Relaxed structures: Pnnm CaCl2(010) on P63/mmc AgAlO2(10-10)

4 cells of CaCl2(010) on 3 of AgAlO2(10-10), with [001] along [1-210]; the film is strained by +3.9% and −1.5% in the plane and −1.2% along its normal. The learned potential PET-MAD placed the film on the substrate, for up to three pairs of terminations. DFT then relaxed up to 6 Å on each side of the interface, with the rest of the substrate held and the rest of the film rigid, and the same atoms of each slab alone.

The interface (48 Ag, 48 Al, 24 Ca, 48 Cl and 96 O atoms), relaxed in r2SCAN+rVV10:
264
Lattice="8.6075 0 0 0 12.2236 0 0 0 51.84" pbc="T T F"
Ag 0.002 3.053 6.668
Ag 2.872 3.053 6.668
Ag 5.741 3.053 6.668
O 2.868 0.948 6.849
O 5.737 0.948 6.849
O 8.607 0.948 6.849
O 2.867 5.158 6.849
O 5.737 5.158 6.849
O 8.606 5.158 6.849
Al 1.434 0.211 7.686
Al 4.303 0.211 7.686
Al 7.172 0.211 7.686
Al 1.434 5.895 7.686
Al 4.303 5.895 7.686
Al 7.172 5.895 7.686
O 2.868 7.041 8.388
O 5.737 7.041 8.388
O 8.606 7.041 8.388
Ag 0.001 9.167 8.39
Ag 2.87 9.167 8.39
Ag 5.739 9.167 8.39
O 2.868 11.29 8.389
O 5.737 11.29 8.389
O 8.606 11.29 8.389
Ag 1.435 3.055 9.266
Ag 4.304 3.055 9.266
Ag 7.173 3.055 9.266
O 1.435 0.957 9.375
O 4.304 0.957 9.375
O 7.173 0.957 9.375
O 1.434 5.152 9.375
O 4.304 5.152 9.375
O 7.173 5.152 9.375
Al 0 6.134 10.139
Al 2.869 6.134 10.139
Al 5.738 6.134 10.139
Al 0 12.2 10.139
Al 2.869 12.2 10.139
Al 5.738 12.2 10.139
Ag 1.436 9.167 10.925
Ag 4.305 9.167 10.925
Ag 7.174 9.167 10.925
O 1.435 7.079 10.954
O 4.304 7.079 10.954
O 7.173 7.079 10.954
O 1.434 11.254 10.955
O 4.303 11.254 10.955
O 7.173 11.254 10.955
O 0 0.942 11.796
O 2.869 0.942 11.796
O 5.739 0.942 11.796
Ag 0.001 3.056 11.772
Ag 2.87 3.056 11.772
Ag 5.74 3.056 11.772
O 0 5.169 11.796
O 2.869 5.169 11.796
O 5.738 5.169 11.796
Al 1.435 0 12.617
Al 4.304 0 12.617
Al 7.173 0 12.617
Al 1.435 6.112 12.617
Al 4.304 6.112 12.617
Al 7.173 6.112 12.617
O 0 7.065 13.445
O 2.869 7.065 13.445
O 5.738 7.065 13.445
Ag 0 9.168 13.445
Ag 2.869 9.168 13.445
Ag 5.738 9.168 13.445
O 0 11.27 13.445
O 2.869 11.27 13.445
O 5.738 11.27 13.445
O 1.435 0.954 14.273
O 4.304 0.954 14.273
O 7.173 0.954 14.273
Ag 1.435 3.056 14.273
Ag 4.304 3.056 14.273
Ag 7.173 3.056 14.273
O 1.435 5.158 14.273
O 4.304 5.158 14.273
O 7.173 5.158 14.273
Al 0 0 15.102
Al 2.869 0 15.102
Al 5.738 0 15.102
Al 0 6.112 15.102
Al 2.869 6.112 15.102
Al 5.738 6.112 15.102
O 1.435 7.065 15.93
O 4.304 7.065 15.93
O 7.173 7.065 15.93
Ag 1.435 9.168 15.93
Ag 4.304 9.168 15.93
Ag 7.173 9.168 15.93
O 1.435 11.27 15.93
O 4.304 11.27 15.93
O 7.173 11.27 15.93
O 0 0.954 16.758
O 2.869 0.954 16.758
O 5.738 0.954 16.758
Ag 0 3.056 16.758
Ag 2.869 3.056 16.758
Ag 5.738 3.056 16.758
O 0 5.158 16.758
O 2.869 5.158 16.758
O 5.738 5.158 16.758
Al 1.435 0 17.587
Al 4.304 0 17.587
Al 7.173 0 17.587
Al 1.435 6.112 17.587
Al 4.304 6.112 17.587
Al 7.173 6.112 17.587
O 0 7.065 18.415
O 2.869 7.065 18.415
O 5.738 7.065 18.415
Ag 0 9.168 18.415
Ag 2.869 9.168 18.415
Ag 5.738 9.168 18.415
O 0 11.27 18.415
O 2.869 11.27 18.415
O 5.738 11.27 18.415
O 1.435 0.954 19.243
O 4.304 0.954 19.243
O 7.173 0.954 19.243
Ag 1.435 3.056 19.243
Ag 4.304 3.056 19.243
Ag 7.173 3.056 19.243
O 1.435 5.158 19.243
O 4.304 5.158 19.243
O 7.173 5.158 19.243
Al 0 0 20.071
Al 2.869 0 20.071
Al 5.738 0 20.071
Al 0 6.112 20.071
Al 2.869 6.112 20.071
Al 5.738 6.112 20.071
O 1.446 7.066 20.89
O 4.304 7.061 20.919
O 7.162 7.066 20.89
Ag 1.444 9.167 20.912
Ag 4.305 9.16 20.922
Ag 7.165 9.167 20.912
O 1.439 11.272 20.893
O 4.304 11.265 20.904
O 7.169 11.273 20.893
O 0 0.954 21.738
O 2.878 5.148 21.717
O 5.73 5.148 21.716
O 0 5.153 21.692
O 2.878 0.937 21.758
O 5.73 0.937 21.758
Ag 2.875 3.047 21.792
Ag 5.734 3.047 21.792
Ag 0.001 3.058 21.775
Al 1.444 0.004 22.537
Al 7.165 0.004 22.537
Al 1.451 6.08 22.517
Al 7.157 6.08 22.517
Al 4.304 6.07 22.587
Al 4.304 12.206 22.569
O 0.001 7.095 23.267
O 0.001 11.236 23.299
O 2.872 7.022 23.425
O 5.737 7.022 23.425
Ag 0.001 9.161 23.395
O 2.868 11.202 23.371
O 5.741 11.203 23.37
Ag 2.885 9.103 23.454
Ag 5.725 9.103 23.454
O 1.391 5.133 24.143
O 7.218 5.133 24.143
O 4.305 5.088 24.224
O 1.442 0.898 24.263
O 4.305 0.868 24.309
O 7.167 0.898 24.263
Ag 1.428 3.017 24.317
Ag 7.183 3.017 24.317
Ag 4.305 2.982 24.367
Al 0.001 6.227 24.846
Al 0.001 12.047 24.92
Al 2.854 12.011 25.027
Al 5.756 12.012 25.027
Al 2.837 6.043 25.083
Al 5.773 6.043 25.083
O 1.348 6.853 25.909
O 7.262 6.854 25.909
Ag 1.415 9.04 25.927
Ag 7.195 9.04 25.926
O 1.366 11.32 25.901
O 7.244 11.321 25.901
O 4.305 6.793 26.013
O 4.306 11.338 25.995
Ag 4.306 9.016 26.127
Cl 2.468 4.221 26.776
Cl 6.145 4.221 26.777
Ca 0.002 5.852 27.885
Ca 0.005 11.383 28.017
Ca 4.306 5.799 28.162
Cl 2.398 9.597 28.265
Cl 6.227 9.6 28.268
Ca 4.311 11.601 28.369
Cl 2.084 0.94 28.713
Cl 6.536 0.942 28.713
Cl 2.065 6.568 29.456
Cl 6.548 6.569 29.456
Cl 0.005 3.746 29.733
Cl 4.31 3.767 29.953
Cl 0.009 10.369 30.493
Cl 4.311 10.464 30.768
Ca 2.131 2.601 31.112
Ca 6.49 2.601 31.112
Ca 2.162 8.779 31.167
Ca 6.461 8.78 31.166
Cl 0.007 1.262 32.211
Cl 4.311 1.262 32.211
Cl 0.007 7.374 32.211
Cl 4.311 7.374 32.211
Cl 2.159 4.316 33.299
Cl 6.462 4.316 33.299
Cl 2.159 10.427 33.299
Cl 6.462 10.427 33.299
Ca 0.005 5.699 34.352
Ca 4.309 5.699 34.352
Ca 0.005 11.811 34.352
Ca 4.309 11.811 34.352
Cl 2.157 0.973 35.405
Cl 6.461 0.973 35.405
Cl 2.157 7.085 35.405
Cl 6.461 7.085 35.405
Cl 0.005 4.032 36.499
Cl 4.309 4.032 36.499
Cl 0.005 10.143 36.499
Cl 4.309 10.143 36.499
Ca 2.158 2.645 37.55
Ca 6.462 2.645 37.55
Ca 2.158 8.757 37.55
Ca 6.462 8.757 37.55
Cl 0.007 1.262 38.605
Cl 4.311 1.262 38.605
Cl 0.007 7.374 38.605
Cl 4.311 7.374 38.605
Cl 2.159 4.316 39.693
Cl 6.462 4.316 39.693
Cl 2.159 10.427 39.693
Cl 6.462 10.427 39.693
Ca 0.005 5.694 40.736
Ca 4.309 5.694 40.736
Ca 0.005 11.805 40.736
Ca 4.309 11.805 40.736
Cl 2.158 1.023 41.726
Cl 6.462 1.023 41.726
Cl 2.158 7.134 41.726
Cl 6.462 7.134 41.726
Cl 0.009 4.136 42.951
Cl 4.312 4.136 42.951
Cl 0.009 10.247 42.951
Cl 4.312 10.247 42.951
Ca 2.159 2.581 43.914
Ca 6.463 2.581 43.914
Ca 2.159 8.693 43.914
Ca 6.463 8.693 43.914
Cl 0.008 1.565 45.155
Cl 4.312 1.565 45.155
Cl 0.008 7.677 45.155
Cl 4.312 7.677 45.155

The strained slab of Pnnm CaCl2(010) alone (24 Ca and 48 Cl atoms), relaxed in r2SCAN+rVV10:
72
Lattice="8.6075 0 0 0 12.2236 0 0 0 32" pbc="T T F"
Cl 2.166 4.599 6.811
Cl 6.465 4.603 6.808
Cl 2.163 10.712 6.807
Cl 6.467 10.712 6.801
Ca 0.011 5.627 8.04
Ca 4.315 5.628 8.041
Ca 0.011 11.736 8.037
Ca 4.316 11.737 8.038
Cl 2.163 1.076 8.987
Cl 6.468 1.077 8.989
Cl 2.162 7.192 8.986
Cl 6.467 7.191 8.986
Cl 0.01 4.076 10.232
Cl 4.314 4.075 10.229
Cl 0.01 10.186 10.226
Cl 4.314 10.186 10.228
Ca 2.162 2.626 11.21
Ca 6.465 2.626 11.21
Ca 2.161 8.739 11.208
Ca 6.465 8.739 11.208
Cl 0.011 1.251 12.254
Cl 4.314 1.251 12.254
Cl 0.011 7.363 12.254
Cl 4.314 7.363 12.254
Cl 2.162 4.305 13.343
Cl 6.466 4.305 13.343
Cl 2.162 10.417 13.343
Cl 6.466 10.417 13.343
Ca 0.009 5.689 14.395
Ca 4.313 5.689 14.395
Ca 0.009 11.8 14.395
Ca 4.313 11.8 14.395
Cl 2.161 0.963 15.448
Cl 6.464 0.963 15.448
Cl 2.161 7.074 15.448
Cl 6.464 7.074 15.448
Cl 0.009 4.021 16.543
Cl 4.313 4.021 16.543
Cl 0.009 10.133 16.543
Cl 4.313 10.133 16.543
Ca 2.162 2.635 17.594
Ca 6.466 2.635 17.594
Ca 2.162 8.746 17.594
Ca 6.466 8.746 17.594
Cl 0.011 1.251 18.648
Cl 4.314 1.251 18.648
Cl 0.011 7.363 18.648
Cl 4.314 7.363 18.648
Cl 2.162 4.305 19.737
Cl 6.466 4.305 19.737
Cl 2.162 10.417 19.737
Cl 6.466 10.417 19.737
Ca 0.009 5.683 20.78
Ca 4.312 5.683 20.78
Ca 0.009 11.795 20.78
Ca 4.312 11.795 20.78
Cl 2.162 1.012 21.77
Cl 6.466 1.012 21.77
Cl 2.162 7.124 21.77
Cl 6.466 7.124 21.77
Cl 0.012 4.125 22.994
Cl 4.316 4.125 22.994
Cl 0.012 10.237 22.994
Cl 4.316 10.237 22.994
Ca 2.163 2.57 23.957
Ca 6.467 2.57 23.957
Ca 2.163 8.682 23.957
Ca 6.467 8.682 23.957
Cl 0.012 1.554 25.199
Cl 4.316 1.554 25.199
Cl 0.012 7.666 25.199
Cl 4.316 7.666 25.199
